Relaxed structures: AlP0.875Sb0.125/Ge on Ge(110)

Each layer is strained to the substrate's lattice, and an alloy is one quasirandom cell.

A superlattice of the two layers (Al32Ge64P28Sb4), relaxed in r2SCAN:
128
Lattice="7.9903 0 0 0 11.3 0 0 0 31.5127" pbc="T T T"
P 1.999 4.178 0.973
P 5.989 4.169 1.022
Al 0.006 5.517 0.987
Al 3.986 5.532 1.01
P 1.999 9.831 1.025
P 5.991 9.816 0.973
Al 0.001 11.198 1.045
Al 3.995 11.199 0.995
Al 5.999 8.206 2.725
P 0.027 1.385 2.929
P 3.967 1.389 2.856
Al 5.996 2.719 2.931
Al 1.993 2.763 2.886
P 0.025 6.937 2.877
P 3.966 6.938 2.923
Al 1.982 8.335 2.888
Al 3.836 11.189 4.669
P 1.974 4.214 4.811
P 6.018 4.212 4.818
Al 0.001 5.593 4.83
P 1.954 9.762 4.813
Sb 6.016 9.782 4.781
Al 0.135 0.024 4.864
Al 3.995 5.555 4.868
P 0.028 1.379 6.823
Sb 3.984 1.369 6.785
Al 1.871 2.879 6.786
Al 6.134 2.85 6.769
P 0.022 6.956 6.808
P 3.971 6.953 6.815
Al 1.997 8.371 6.783
Al 5.991 8.261 6.891
P 1.977 4.207 8.728
P 6.014 4.2 8.726
Al 3.977 5.529 8.723
Al 0.017 5.555 8.74
P 1.976 9.776 8.723
P 6.02 9.769 8.73
Al 0.009 11.201 8.731
Al 3.996 11.08 8.842
Al 6.008 8.232 10.527
P 0.022 1.374 10.628
P 3.973 1.372 10.626
Al 6 2.731 10.626
Al 1.991 2.755 10.606
P 3.971 6.949 10.638
P 0.022 6.955 10.641
Al 1.976 8.341 10.62
P 1.978 4.199 12.522
P 6.015 4.201 12.516
P 1.958 9.764 12.53
Al 3.835 11.193 12.465
Al 0.135 0.008 12.578
Al 3.994 5.537 12.582
Al 0.003 5.564 12.568
Sb 6.009 9.786 12.589
P 0.035 1.398 14.516
Al 1.85 2.922 14.524
Al 6.155 2.871 14.479
P 0.025 6.967 14.538
P 3.969 6.961 14.522
Al 1.997 8.383 14.501
Sb 3.978 1.428 14.557
Al 5.99 8.243 14.677
Ge 0.005 0.05 16.511
Ge 1.964 4.314 16.53
Ge 6.027 4.31 16.479
Ge 3.986 5.691 16.535
Ge 1.981 9.879 16.483
Ge 6.017 9.867 16.537
Ge 0.009 5.754 16.595
Ge 3.999 11.236 16.682
Ge 7.987 1.511 18.499
Ge 2 2.92 18.535
Ge 5.993 2.937 18.513
Ge 4.001 7.18 18.506
Ge 4.002 1.5 18.558
Ge 7.987 7.19 18.571
Ge 1.988 8.588 18.555
Ge 6.004 8.599 18.606
Ge 0 0.101 20.518
Ge 2.004 4.318 20.545
Ge 5.989 4.322 20.537
Ge 0.003 5.727 20.531
Ge 3.995 5.746 20.506
Ge 3.997 0.115 20.57
Ge 2.004 9.994 20.554
Ge 5.988 9.998 20.59
Ge 0.002 1.511 22.526
Ge 0.002 7.151 22.529
Ge 3.995 7.154 22.52
Ge 1.997 8.571 22.548
Ge 3.995 1.514 22.562
Ge 1.999 2.925 22.557
Ge 5.993 2.924 22.551
Ge 5.995 8.567 22.564
Ge 0 0.096 24.53
Ge 3.996 0.092 24.545
Ge 0.002 5.748 24.534
Ge 3.995 5.747 24.528
Ge 1.997 4.336 24.555
Ge 5.995 4.335 24.555
Ge 1.997 9.978 24.557
Ge 5.995 9.978 24.559
Ge 0.001 1.508 26.532
Ge 3.994 1.51 26.531
Ge 0.002 7.153 26.533
Ge 3.994 7.154 26.532
Ge 1.998 2.924 26.557
Ge 5.993 2.924 26.563
Ge 1.997 8.57 26.565
Ge 5.994 8.566 26.553
Ge 3.995 0.112 28.524
Ge 7.989 0.113 28.54
Ge 0.003 5.762 28.54
Ge 3.993 5.763 28.545
Ge 5.992 9.996 28.536
Ge 1.997 4.337 28.564
Ge 5.993 4.343 28.571
Ge 1.997 9.992 28.568
Ge 1.998 2.846 30.522
Ge 5.991 2.861 30.54
Ge 1.996 8.518 30.542
Ge 5.993 8.53 30.494
Ge 3.999 1.425 30.574
Ge 7.985 1.424 30.604
Ge 4.002 7.092 30.597
Ge 7.982 7.09 30.589
